Relaxed structures from a DFT study of a Si dangling bond (backed by three Si, a centre of the Pb family) near the interface of SiO2 on Si(110) (model 2)

They can include metastable forms and reference structures, such as a clean host or a free molecule. Learned potentials proposed many of the starting structures, and made any amorphous part.

A periodic cell (H7O146Si306, net moment 1 μB), relaxed in HSE06:
459
Lattice="10.8886 11.5491 0 -10.8886 11.5491 0 0.126 0.4346 30.8014" pbc="T T T"
O 0.728 4.466 0.526
O -1.472 5.949 0.499
Si 4.144 6.39 0.458
O -1.362 10.399 0.51
O 9.525 10.411 0.512
O 0.721 16.024 0.53
O -1.494 17.479 0.484
Si 4.144 17.938 0.459
O -5.294 7.04 0.792
O 5.596 7.04 0.788
O -5.095 11.807 0.84
O 5.796 11.808 0.839
H 0.565 19.259 0.843
O -3.429 8.911 1.176
O 7.464 8.911 1.175
Si -2.45 10.106 1.704
Si 8.44 10.109 1.706
Si -9.562 11.661 1.699
Si 1.32 11.661 1.697
Si -8.194 13.621 1.66
Si 2.693 13.62 1.659
Si -2.725 13.817 1.742
Si 8.164 13.818 1.744
Si -2.525 5.879 1.785
Si -4.121 7.567 1.791
Si 6.768 7.568 1.787
Si -4.105 15.653 1.78
Si 6.786 15.658 1.778
Si -2.531 17.423 1.782
Si 1.49 4.087 1.921
Si -8.272 9.709 1.937
Si 2.599 9.703 1.928
Si 1.488 15.636 1.92
Si -3.945 11.871 2.006
Si 6.943 11.872 2.008
Si 1.318 19.348 2.128
Si 1.342 7.795 2.19
Si 2.787 5.984 2.253
Si 2.785 17.535 2.252
Si -6.786 13.64 3.634
Si 4.103 13.642 3.632
Si 0.031 0.174 3.685
Si -1.322 2.12 3.676
Si -6.725 9.787 3.728
Si 4.16 9.791 3.721
Si 0.03 11.724 3.685
Si -1.322 13.67 3.675
Si 5.473 15.582 3.748
Si 0.07 4.008 3.8
Si -1.352 5.875 3.816
Si -5.325 7.88 3.821
Si 5.561 7.882 3.815
Si -1.34 9.797 3.768
Si -5.382 11.741 3.843
Si 5.507 11.744 3.843
Si -5.412 15.575 3.751
Si 0.07 15.557 3.8
Si -1.345 17.431 3.809
Si -1.335 21.342 3.768
Si -0.089 7.83 3.946
Si -0.068 19.381 3.936
Si 4.213 5.973 4.036
Si 4.205 17.527 4.035
Si 2.778 9.8 5.648
Si -9.482 11.728 5.617
Si 1.406 11.729 5.615
Si -8.104 13.639 5.621
Si -2.666 13.644 5.641
Si 2.784 13.64 5.62
Si 8.221 13.646 5.641
Si 1.426 4.006 5.722
Si -2.725 5.911 5.709
Si -4.009 7.888 5.739
Si 6.878 7.889 5.734
Si -8.108 9.799 5.655
Si -2.688 9.829 5.699
Si 8.201 9.829 5.696
Si -4.063 15.533 5.687
Si 6.821 15.533 5.687
Si 1.426 15.556 5.722
Si -2.723 17.462 5.701
Si 2.756 5.947 5.837
Si 1.406 7.876 5.755
Si -4.053 11.742 5.761
Si 6.837 11.743 5.76
Si 2.757 17.496 5.842
Si 1.407 19.425 5.754
Si 0.062 0.178 7.567
Si -1.312 2.094 7.576
Si 0.048 4.014 7.631
Si -1.319 5.935 7.603
Si -5.406 7.876 7.633
Si 0.032 7.875 7.648
Si 5.482 7.877 7.629
Si -6.772 9.801 7.606
Si -1.309 9.813 7.607
Si 4.115 9.8 7.601
Si 0.063 11.727 7.567
Si -6.781 13.639 7.593
Si -1.311 13.642 7.576
Si 4.107 13.638 7.592
Si -5.416 15.553 7.624
Si 0.047 15.563 7.63
Si 5.471 15.552 7.625
Si -1.319 17.485 7.599
Si 0.032 19.425 7.643
Si -1.31 21.362 7.605
Si 4.132 5.943 7.714
Si -5.414 11.727 7.66
Si 5.474 11.726 7.658
Si 4.134 17.491 7.718
Si -2.682 5.936 9.522
Si -4.034 7.872 9.538
Si 6.854 7.872 9.535
Si -8.134 9.797 9.53
Si -2.677 9.801 9.53
Si 2.755 9.797 9.527
Si 8.211 9.801 9.528
Si -9.491 11.724 9.507
Si 1.398 11.724 9.507
Si -8.133 13.648 9.531
Si -2.676 13.644 9.505
Si 2.755 13.648 9.531
Si 8.212 13.644 9.505
Si -4.042 15.561 9.541
Si 6.846 15.56 9.542
Si -2.682 17.486 9.519
Si 1.398 4.021 9.566
Si 2.758 5.944 9.61
Si 1.398 7.869 9.554
Si -4.039 11.723 9.56
Si 6.848 11.723 9.558
Si 1.397 15.571 9.565
Si 2.757 17.493 9.611
Si 1.397 19.418 9.55
Si -1.324 2.107 11.43
Si -1.329 5.939 11.447
Si -5.41 7.867 11.447
Si 5.479 7.868 11.446
Si -6.764 9.796 11.45
Si 4.124 9.796 11.449
Si 0.029 11.726 11.424
Si 10.917 11.726 11.424
Si -1.324 13.656 11.43
Si -1.329 17.488 11.445
Si 0.046 4.018 11.496
Si 4.128 5.937 11.514
Si 0.032 7.864 11.453
Si -1.324 9.794 11.455
Si -5.41 11.725 11.467
Si 5.479 11.725 11.466
Si -6.764 13.649 11.461
Si 4.124 13.649 11.46
Si -5.399 15.568 11.481
Si 0.045 15.568 11.495
Si 5.49 15.568 11.482
Si 4.128 17.486 11.515
Si 0.032 19.413 11.45
Si -1.325 21.343 11.453
Si 1.419 7.844 13.342
Si -9.479 11.721 13.325
Si 1.409 11.721 13.325
Si -2.693 13.671 13.341
Si 8.195 13.671 13.341
Si 1.419 19.393 13.34
Si 1.414 3.999 13.434
Si 2.776 5.921 13.442
Si -2.694 5.955 13.362
Si -4.076 7.874 13.372
Si 6.813 7.875 13.371
Si -8.137 9.792 13.365
Si -2.714 9.801 13.36
Si 2.752 9.792 13.364
Si 8.174 9.801 13.359
Si -4.04 11.744 13.372
Si 6.848 11.744 13.372
Si -8.102 13.629 13.406
Si 2.787 13.629 13.406
Si 1.413 15.549 13.434
Si -4.064 15.585 13.431
Si 6.824 15.585 13.432
Si -2.694 17.504 13.36
Si 2.775 17.47 13.442
Si -1.339 2.1 15.247
Si 0.058 7.877 15.228
Si -1.306 9.78 15.235
Si 0.033 11.723 15.217
Si -1.339 13.649 15.247
Si 0.058 19.426 15.227
Si -1.306 21.329 15.234
Si 0.033 23.272 15.217
Si -1.308 5.921 15.256
Si -5.474 7.888 15.274
Si 5.415 7.888 15.273
Si -6.785 9.862 15.293
Si 4.104 9.862 15.293
Si -5.353 11.697 15.314
Si 5.536 11.697 15.313
Si -1.308 17.47 15.255
Si 0.045 4.004 15.362
Si 4.072 5.938 15.419
Si -6.753 13.63 15.362
Si 4.135 13.63 15.362
Si -5.42 15.562 15.396
Si 0.045 15.553 15.362
Si 5.468 15.562 15.397
Si 4.072 17.487 15.419
Si -2.746 5.828 17.107
Si -4.052 7.781 17.119
Si 6.837 7.781 17.118
Si 1.47 8.084 17.088
Si -2.746 17.377 17.106
Si 1.469 19.633 17.087
Si -2.514 9.586 17.237
Si 8.375 9.586 17.236
Si -3.93 11.558 17.206
Si 6.959 11.558 17.206
Si -9.586 11.895 17.183
Si 1.303 11.895 17.183
Si -2.704 13.533 17.157
Si 8.184 13.533 17.157
Si 2.636 6.037 17.332
Si -8.076 9.988 17.265
Si 2.813 9.988 17.265
Si -8.15 13.736 17.282
Si 2.739 13.736 17.282
Si 2.636 17.586 17.332
Si 1.304 4.078 17.389
Si -4.126 15.457 17.386
Si 6.763 15.457 17.386
Si 1.303 15.627 17.389
O 0.116 0.612 18.319
O 0.116 12.161 18.32
O -1.378 9.299 18.434
O -1.379 20.848 18.433
Si -1.063 1.654 18.796
Si 0.009 8.484 18.818
Si -1.063 13.203 18.797
Si 0.009 20.033 18.818
Si -5.388 7.766 19.04
Si 5.5 7.766 19.039
Si -1.49 5.805 19.054
Si -6.568 9.812 19.139
Si 4.321 9.812 19.139
Si -5.286 11.8 19.095
Si 5.602 11.8 19.095
Si -1.49 17.354 19.053
O -0.296 6.935 19.192
O -0.296 18.484 19.192
Si -0.226 3.79 19.255
Si 3.958 5.989 19.276
Si -6.89 13.508 19.274
Si 3.998 13.509 19.273
Si -0.227 15.339 19.255
Si 3.958 17.538 19.276
Si -5.595 15.569 19.369
Si 5.293 15.569 19.369
O 0.844 9.213 20.017
O 0.844 20.762 20.016
O -4.272 7.586 20.233
O 6.617 7.586 20.233
O -1.687 12.533 20.161
O 9.201 12.534 20.16
H -7.366 9.777 20.389
H 3.523 9.777 20.389
O -4.299 12.156 20.375
O 6.589 12.156 20.374
Si -2.928 6.758 20.619
Si -2.927 18.307 20.618
O -9.359 11.624 20.883
O 1.53 11.625 20.883
O -3.113 14.544 20.914
O 7.776 14.545 20.915
Si -3.018 12.929 20.988
Si 7.87 12.93 20.988
O -1.941 7.909 21.196
Si -8.251 12.798 21.173
Si 2.637 12.799 21.172
O -1.94 19.458 21.195
Si 0.979 10.164 21.329
Si -4.189 15.689 21.312
Si 6.699 15.689 21.313
Si 0.979 21.712 21.329
Si 0.698 3.74 21.418
O 1.436 5.176 21.403
Si 2.866 5.915 21.411
Si 0.697 15.289 21.418
O 1.436 16.725 21.404
Si 2.866 17.463 21.412
O 1.787 2.554 21.599
O -3.434 5.557 21.596
O 1.787 14.104 21.6
O -3.433 17.106 21.596
O -0.518 10.108 21.956
O -0.518 21.657 21.956
O 2.573 7.287 22.186
Si -1.782 9.133 22.23
O 2.573 18.836 22.187
Si -1.781 20.681 22.229
O 3.85 5.005 22.312
O -3.144 10.002 22.272
O 7.745 10.002 22.271
O 3.85 16.553 22.313
O -7.293 12.323 22.393
O 3.596 12.325 22.392
O 2.049 9.713 22.47
O 7.919 12.569 22.55
O 2.049 21.261 22.47
O -2.97 12.57 22.55
O -0.29 3.662 22.734
O -0.291 15.211 22.735
O -4.856 15.351 22.769
O 6.032 15.35 22.769
Si 2.805 8.504 23.21
Si 2.806 20.053 23.211
Si -3.53 11.231 23.258
Si 7.359 11.231 23.257
O -6.457 8.575 23.432
O 4.431 8.576 23.431
O -5.12 11.273 23.496
O 5.769 11.273 23.494
Si -5.952 16.312 23.476
Si 4.936 16.311 23.476
O -1.596 8.396 23.634
O -1.596 19.945 23.633
Si -6.478 12.118 23.782
Si 4.412 12.12 23.78
O -5.335 6.185 23.918
O 5.554 6.185 23.916
Si 0.062 3.45 24.306
H -6.101 13.404 24.343
H 4.791 13.406 24.341
Si 0.062 15 24.307
O 1.676 3.552 24.412
O 1.675 15.101 24.413
Si -5.547 7.691 24.462
Si 5.342 7.692 24.461
O -2.707 11.103 24.629
O 8.181 11.103 24.628
O -4.086 8.336 24.682
O 2.195 8.327 24.717
O 6.802 8.337 24.681
O -6.638 15.578 24.747
O 4.25 15.577 24.747
O 2.195 19.876 24.717
O -0.349 1.98 24.854
Si -2.494 8.048 24.913
O -7.399 11.33 24.892
O 3.49 11.333 24.89
O -0.35 13.53 24.855
Si -2.495 19.597 24.912
O 2.533 5.883 25.184
O -2.265 6.499 25.221
O 2.533 17.432 25.184
O -2.267 18.048 25.22
Si 2.762 4.307 25.322
O -0.624 4.519 25.316
Si 2.761 15.856 25.323
O -0.625 16.069 25.317
Si 2.833 7.32 25.829
O -6.439 7.598 25.845
O 4.45 7.598 25.844
Si 2.832 18.869 25.83
O -1.861 9.018 26.045
O -1.861 20.567 26.044
Si -2.214 10.591 26.072
Si 8.675 10.59 26.071
Si -1.232 5.735 26.184
Si -1.234 17.285 26.184
Si -0.639 1.577 26.401
Si -0.639 13.127 26.402
Si -7.537 11.432 26.508
Si 3.352 11.434 26.506
O -0.967 11.534 26.52
O 9.922 11.533 26.518
O -0.043 6.712 26.65
O -0.046 18.264 26.647
O -1.961 13.923 26.848
O 8.927 13.921 26.846
O 2.528 3.896 26.863
O -7.732 12.968 26.944
O 3.158 12.97 26.944
O 2.527 15.446 26.863
O -8.845 10.624 27.046
O 2.042 10.627 27.04
O -3.473 10.604 27.057
O 7.416 10.604 27.056
O -4.435 13.018 27.097
O 6.454 13.017 27.106
O -6.123 10.943 27.153
O 4.765 10.942 27.151
O -4.096 15.487 27.225
O 6.794 15.485 27.228
O 0.628 2.042 27.317
O -4.292 6.665 27.317
H -5.23 6.861 27.267
H 5.657 6.862 27.269
O 0.628 13.591 27.317
O -4.293 18.215 27.32
O 2.299 7.338 27.354
O 2.297 18.887 27.355
O -2.041 5.397 27.547
O -2.042 16.948 27.547
Si -4.669 11.503 27.59
Si 6.219 11.499 27.592
Si -8.726 14.05 27.598
Si -3.362 14.103 27.617
Si 2.163 14.05 27.598
Si 7.529 14.101 27.621
Si -3.625 5.332 27.897
Si 0.758 7.282 27.923
Si -3.627 16.882 27.898
Si 0.756 18.83 27.923
O 0.45 8.831 28.257
O 0.45 20.379 28.262
Si 1.346 10.163 28.444
Si 1.344 21.713 28.449
O 0.397 6.372 29.221
O 0.402 11.207 29.232
O -4.438 11.546 29.174
O 6.447 11.533 29.177
O -2.979 14.031 29.207
O 7.917 14.03 29.21
O -8.388 14.273 29.171
O 2.502 14.273 29.171
O 0.392 17.916 29.216
O 0.397 22.759 29.232
O -8.306 9.999 29.433
O 2.59 9.995 29.42
O -3.935 5.149 29.483
O -3.936 16.696 29.484
O -1.123 4.213 29.861
O -6.868 12.359 29.946
O 4.021 12.359 29.946
O -1.114 15.748 29.851
O -5.772 14.686 29.98
O 5.117 14.688 29.981
O -0.642 1.687 30.245
O -0.654 13.223 30.239
Si -7.2 13.926 30.242
Si 3.69 13.926 30.242
Si -1.797 2.805 30.3
O 3.468 7.87 30.338
Si -5.526 11.539 30.331
Si 5.36 11.535 30.335
Si -1.801 14.348 30.295
O 3.467 19.423 30.345
Si -0.312 5.502 30.401
O 4.513 5.507 30.371
Si -0.318 17.043 30.394
O 4.514 17.06 30.366
O -5.902 9.993 30.513
O 4.98 9.992 30.527
Si -5.079 16.084 30.466
Si 5.811 16.087 30.464
Si -7.419 9.465 30.636
Si 3.462 9.459 30.634
Si -0.073 11.785 30.67
Si 10.818 11.792 30.672

A periodic cell (H7O146Si306, charge -1), relaxed in HSE06:
459
Lattice="10.8886 11.5491 0 -10.8886 11.5491 0 0.126 0.4346 30.8014" pbc="T T T"
O 0.701 4.421 0.527
O -1.517 5.903 0.471
Si 4.124 6.403 0.471
O -1.394 10.44 0.5
O 9.532 10.394 0.52
O 0.724 16.023 0.535
O -1.49 17.487 0.495
Si 4.149 17.944 0.472
O -5.291 7.049 0.802
O 5.604 7.007 0.802
O -5.077 11.804 0.847
O 5.828 11.868 0.813
H 0.569 19.262 0.849
O -3.427 8.916 1.184
O 7.465 8.902 1.183
Si -2.435 10.102 1.72
Si 8.434 10.105 1.708
Si 1.35 11.612 1.696
Si -9.559 11.678 1.705
Si -8.198 13.65 1.668
Si 2.688 13.601 1.66
Si -2.515 5.878 1.796
Si -4.109 7.568 1.797
Si 6.758 7.565 1.802
Si 1.047 7.784 1.797
Si -2.717 13.81 1.753
Si 8.175 13.827 1.758
Si -4.097 15.647 1.788
Si 6.789 15.663 1.792
Si -2.532 17.425 1.793
Si 1.515 4.143 1.92
Si -8.275 9.719 1.942
Si 1.494 15.626 1.922
Si 2.52 9.582 1.957
Si -3.935 11.862 2.024
Si 6.949 11.882 2.008
Si 1.322 19.351 2.134
Si 2.681 6.137 2.228
Si 2.785 17.532 2.259
Si -6.785 13.648 3.633
Si 4.103 13.636 3.63
Si 0.029 0.181 3.688
Si -1.306 2.139 3.683
Si -6.721 9.79 3.73
Si 4.128 9.781 3.697
Si 0.038 11.709 3.673
Si -1.31 13.66 3.678
Si -5.438 15.603 3.739
Si 0.082 4.029 3.794
Si -1.314 5.918 3.817
Si -5.32 7.882 3.824
Si 5.542 7.885 3.82
Si -1.303 9.76 3.767
Si -5.385 11.749 3.849
Si 5.493 11.725 3.831
Si 0.073 15.554 3.802
Si 5.47 15.576 3.753
Si -1.34 17.43 3.814
Si -1.336 21.347 3.771
Si 0.024 7.832 3.853
Si -0.07 19.384 3.938
Si 4.157 5.994 3.979
Si 4.21 17.527 4.038
Si 2.784 9.793 5.649
Si -9.479 11.733 5.616
Si 1.408 11.72 5.61
Si -8.106 13.649 5.619
Si 2.784 13.633 5.617
Si 8.222 13.648 5.637
Si -2.672 13.651 5.634
Si 1.43 4.02 5.72
Si -2.711 5.916 5.694
Si -4 7.89 5.74
Si 1.401 7.876 5.735
Si 6.872 7.889 5.728
Si -8.107 9.803 5.655
Si -2.673 9.828 5.684
Si 8.195 9.83 5.695
Si 6.833 11.745 5.746
Si -4.076 15.541 5.673
Si 6.829 15.541 5.684
Si 1.431 15.553 5.722
Si -2.726 17.464 5.701
Si 2.763 5.958 5.83
Si -4.044 11.739 5.758
Si 2.757 17.497 5.843
Si 1.408 19.427 5.755
Si 0.061 0.181 7.565
Si -1.311 2.098 7.572
Si 0.049 4.018 7.626
Si -1.317 5.94 7.598
Si -5.401 7.878 7.63
Si 0.039 7.876 7.632
Si 5.484 7.879 7.629
Si -6.768 9.803 7.604
Si -1.307 9.81 7.601
Si 4.117 9.802 7.6
Si 0.061 11.727 7.559
Si -6.778 13.641 7.589
Si -1.314 13.643 7.569
Si 4.11 13.638 7.588
Si -5.414 15.557 7.62
Si 0.047 15.563 7.627
Si 5.475 15.553 7.621
Si -1.32 17.485 7.597
Si 0.03 19.426 7.641
Si -1.311 21.365 7.602
Si 4.135 5.945 7.707
Si -5.41 11.729 7.656
Si 5.477 11.726 7.652
Si 4.137 17.494 7.716
Si -2.679 5.938 9.517
Si -4.032 7.874 9.536
Si 1.395 7.871 9.545
Si 6.855 7.874 9.534
Si -8.133 9.799 9.526
Si -2.674 9.802 9.524
Si 2.756 9.798 9.524
Si 8.212 9.803 9.527
Si -9.49 11.727 9.504
Si 1.397 11.724 9.501
Si -2.674 13.645 9.502
Si 2.756 13.647 9.527
Si 8.215 13.646 9.503
Si -8.132 13.651 9.527
Si -4.041 15.562 9.538
Si 6.848 15.563 9.539
Si -2.681 17.487 9.518
Si 1.398 19.42 9.548
Si 1.398 4.025 9.562
Si 2.759 5.947 9.603
Si -4.038 11.724 9.557
Si 6.85 11.726 9.554
Si 1.398 15.571 9.562
Si 2.758 17.494 9.608
Si 0.03 0.179 11.422
Si -1.323 2.109 11.428
Si -1.328 5.941 11.444
Si -5.409 7.869 11.445
Si 0.035 7.865 11.449
Si 5.479 7.869 11.444
Si -6.764 9.797 11.448
Si 4.123 9.797 11.446
Si 0.031 11.726 11.421
Si -1.323 13.656 11.428
Si -1.328 17.489 11.444
Si 0.033 19.414 11.449
Si 0.048 4.021 11.493
Si 4.127 5.938 11.51
Si -1.323 9.794 11.451
Si -5.408 11.726 11.464
Si 5.48 11.726 11.462
Si 4.124 13.649 11.458
Si -6.764 13.65 11.458
Si -5.398 15.57 11.478
Si 0.047 15.568 11.493
Si 5.491 15.569 11.479
Si 4.128 17.487 11.513
Si -1.324 21.345 11.452
Si 1.419 7.845 13.34
Si -9.479 11.723 13.324
Si 1.409 11.722 13.323
Si -2.692 13.672 13.339
Si 8.196 13.672 13.339
Si 1.419 19.394 13.339
Si 1.414 4.001 13.433
Si 2.777 5.922 13.439
Si -2.693 5.956 13.359
Si -4.075 7.875 13.371
Si 6.813 7.875 13.37
Si -8.136 9.793 13.363
Si -2.713 9.802 13.357
Si 2.753 9.793 13.363
Si 8.175 9.802 13.358
Si -4.04 11.744 13.37
Si 6.848 11.745 13.369
Si -8.101 13.63 13.404
Si 2.788 13.629 13.404
Si 1.414 15.549 13.433
Si -4.065 15.585 13.429
Si 6.824 15.586 13.43
Si -2.694 17.505 13.359
Si 2.776 17.471 13.44
Si -1.339 2.1 15.246
Si 0.059 7.877 15.227
Si -1.307 9.78 15.234
Si 0.033 11.724 15.216
Si -1.339 13.649 15.246
Si 0.058 19.427 15.226
Si -1.307 21.329 15.233
Si 0.033 23.273 15.217
Si -1.308 5.922 15.255
Si -5.474 7.888 15.273
Si 5.415 7.888 15.273
Si -6.785 9.863 15.292
Si 4.104 9.863 15.292
Si -5.353 11.698 15.312
Si 5.536 11.698 15.311
Si -1.308 17.471 15.254
Si 0.046 4.004 15.362
Si 4.072 5.939 15.417
Si -6.753 13.631 15.362
Si 4.135 13.631 15.361
Si -5.42 15.562 15.395
Si 0.046 15.553 15.361
Si 5.469 15.562 15.395
Si 4.072 17.488 15.417
Si -2.746 5.828 17.106
Si -4.052 7.781 17.118
Si 6.837 7.781 17.118
Si 1.47 8.084 17.087
Si -2.746 17.377 17.105
Si 1.469 19.633 17.087
Si -2.513 9.586 17.236
Si 8.376 9.586 17.236
Si -3.93 11.558 17.206
Si 6.958 11.558 17.205
Si -9.587 11.896 17.183
Si 1.302 11.895 17.183
Si -2.704 13.533 17.157
Si 8.184 13.533 17.157
Si 2.636 6.037 17.331
Si -8.076 9.988 17.264
Si 2.813 9.988 17.264
Si -8.15 13.736 17.282
Si 2.738 13.735 17.282
Si 2.636 17.586 17.331
Si 1.302 4.078 17.39
Si -4.126 15.457 17.385
Si 6.762 15.458 17.385
Si 1.303 15.627 17.389
O 0.116 0.613 18.321
O 0.115 12.161 18.321
O -1.378 9.299 18.434
O -1.378 20.848 18.434
Si -1.064 1.655 18.797
Si 0.009 8.483 18.817
Si -1.064 13.204 18.797
Si 0.009 20.032 18.817
Si -5.389 7.766 19.039
Si 5.5 7.765 19.039
Si -1.491 5.805 19.054
Si -6.569 9.812 19.138
Si 4.32 9.812 19.139
Si -5.287 11.799 19.094
Si 5.601 11.799 19.093
Si -1.49 17.353 19.053
O -0.296 6.935 19.193
O -0.296 18.483 19.192
Si -0.227 3.79 19.257
Si 3.957 5.987 19.275
Si -6.892 13.508 19.274
Si 3.997 13.508 19.274
Si -0.226 15.338 19.257
Si 3.957 17.538 19.276
Si -5.595 15.569 19.368
Si 5.292 15.569 19.368
O 0.844 9.213 20.016
O 0.844 20.76 20.018
O -4.273 7.587 20.233
O 6.616 7.584 20.233
O -1.688 12.534 20.162
O 9.2 12.535 20.162
H -7.366 9.777 20.389
H 3.524 9.777 20.39
O -4.301 12.156 20.374
O 6.588 12.157 20.372
Si -2.929 6.759 20.619
Si -2.928 18.306 20.618
O -9.359 11.622 20.884
O 1.53 11.624 20.884
O -3.114 14.545 20.915
O 7.774 14.546 20.914
Si -3.02 12.93 20.989
Si 7.868 12.93 20.988
O -1.942 7.91 21.196
Si -8.252 12.796 21.174
Si 2.639 12.797 21.176
O -1.941 19.459 21.192
Si 0.979 10.162 21.33
Si -4.191 15.689 21.313
Si 6.697 15.69 21.313
Si 0.979 21.71 21.331
Si 0.695 3.738 21.422
O 1.436 5.173 21.405
Si 2.866 5.912 21.411
Si 0.696 15.287 21.421
O 1.438 16.722 21.405
Si 2.866 17.463 21.411
O 1.785 2.551 21.6
O -3.435 5.558 21.596
O 1.787 14.101 21.602
O -3.433 17.106 21.596
O -0.519 10.108 21.954
O -0.519 21.655 21.957
O 2.571 7.287 22.181
Si -1.783 9.134 22.23
O 2.569 18.836 22.184
Si -1.784 20.681 22.229
O 3.851 5.003 22.312
O -3.145 10.005 22.269
O 7.744 10.004 22.267
O 3.854 16.556 22.311
O -7.295 12.322 22.394
O 3.598 12.321 22.394
O 2.048 9.71 22.47
O 7.913 12.571 22.549
O 2.048 21.26 22.471
O -2.973 12.57 22.551
O -0.291 3.66 22.739
O -0.292 15.21 22.736
O -4.857 15.351 22.769
O 6.033 15.352 22.77
Si 2.804 8.5 23.211
Si 2.804 20.05 23.213
Si -3.533 11.23 23.259
Si 7.358 11.23 23.258
O -6.459 8.571 23.432
O 4.43 8.572 23.428
O -5.123 11.27 23.493
O 5.769 11.27 23.5
Si -5.954 16.31 23.478
Si 4.936 16.311 23.479
O -1.598 8.399 23.633
O -1.601 19.941 23.631
Si -6.48 12.115 23.784
Si 4.408 12.113 23.787
O -5.338 6.183 23.925
O 5.551 6.184 23.919
Si 0.061 3.45 24.314
H -6.101 13.4 24.344
H 4.787 13.399 24.347
Si 0.059 15.001 24.311
O 1.676 3.545 24.415
O 1.673 15.105 24.411
Si -5.549 7.691 24.469
Si 5.338 7.69 24.465
O -2.712 11.101 24.629
O 8.192 11.101 24.62
O -4.087 8.336 24.68
O 2.188 8.319 24.713
O 6.8 8.336 24.679
O -6.639 15.57 24.745
O 4.248 15.57 24.743
O 2.189 19.871 24.717
O -0.358 1.984 24.864
Si -2.495 8.049 24.914
O -7.401 11.327 24.893
O 3.482 11.326 24.891
O -0.352 13.531 24.858
Si -2.498 19.596 24.914
O 2.536 5.878 25.174
O -2.262 6.5 25.218
O 2.539 17.43 25.184
O -2.268 18.047 25.222
Si 2.761 4.303 25.324
O -0.62 4.525 25.319
Si 2.761 15.853 25.324
O -0.627 16.072 25.318
Si 2.828 7.315 25.829
O -6.445 7.607 25.848
O 4.442 7.604 25.841
Si 2.829 18.868 25.833
O -1.862 9.02 26.044
O -1.861 20.567 26.042
Si -2.218 10.591 26.075
Si 8.677 10.591 26.069
Si -1.229 5.742 26.187
Si -1.238 17.285 26.19
Si -0.642 1.576 26.413
Si -0.639 13.128 26.407
Si -7.54 11.433 26.51
Si 3.345 11.424 26.511
O -0.974 11.537 26.52
O 9.925 11.529 26.519
O -0.046 6.725 26.651
O -0.049 18.263 26.653
O 2.527 3.896 26.864
O -7.736 12.97 26.938
O 3.155 12.963 26.941
O -1.958 13.929 26.85
O 8.919 13.907 26.863
O 2.529 15.44 26.862
O -8.847 10.624 27.047
O 2.039 10.617 27.049
O 7.411 10.605 27.042
O -3.481 10.597 27.055
O 4.763 10.931 27.142
O -4.425 13.015 27.102
O 6.441 13.009 27.13
O -6.124 10.947 27.152
O -4.094 15.482 27.239
O 6.797 15.477 27.238
O 0.628 2.043 27.322
O -4.295 6.65 27.305
H -5.23 6.862 27.335
O 0.63 13.591 27.316
O -4.297 18.206 27.304
H 5.663 6.887 27.362
O 2.3 7.319 27.352
O 2.294 18.881 27.356
O -2.042 5.398 27.543
Si -4.67 11.502 27.595
Si 6.211 11.486 27.6
Si 2.167 14.045 27.602
Si -8.724 14.05 27.605
Si -3.355 14.1 27.631
Si 7.522 14.09 27.642
O -2.048 16.949 27.551
Si -3.623 5.326 27.904
Si 0.763 7.272 27.936
Si -3.633 16.88 27.908
Si 0.754 18.827 27.93
O 0.474 8.82 28.279
O 0.454 20.378 28.265
Si 1.364 10.157 28.471
Si 1.349 21.711 28.456
O 0.396 6.34 29.209
O 0.405 11.201 29.238
O -4.44 11.543 29.178
O 6.442 11.482 29.181
O -2.964 14.024 29.217
O 7.904 14.017 29.228
O -8.379 14.268 29.173
O 2.505 14.275 29.171
O 0.389 17.915 29.222
O 0.405 22.753 29.243
O -8.29 9.996 29.425
O 2.625 10.021 29.427
O -3.933 5.154 29.488
O -3.959 16.711 29.489
O -1.119 4.191 29.832
O 4.04 12.373 29.929
O -1.123 15.754 29.862
O -6.863 12.361 29.962
O -5.764 14.684 29.983
O 5.115 14.705 29.978
O -0.657 1.669 30.244
O -0.62 13.237 30.241
Si 3.696 13.93 30.245
Si -1.798 2.8 30.307
O 3.543 7.881 30.269
Si -5.519 11.54 30.344
Si -7.194 13.93 30.256
Si -1.785 14.34 30.308
Si -0.319 5.483 30.398
O 4.49 5.485 30.426
Si 5.364 11.541 30.351
Si -0.32 17.045 30.407
O 4.522 17.074 30.369
O 3.467 19.428 30.358
O -5.898 9.994 30.523
Si -5.086 16.087 30.487
Si 5.814 16.094 30.475
Si -7.417 9.471 30.645
O 4.974 10.018 30.615
Si 3.457 9.452 30.666
Si -0.063 11.784 30.682
Si 10.818 11.785 30.684
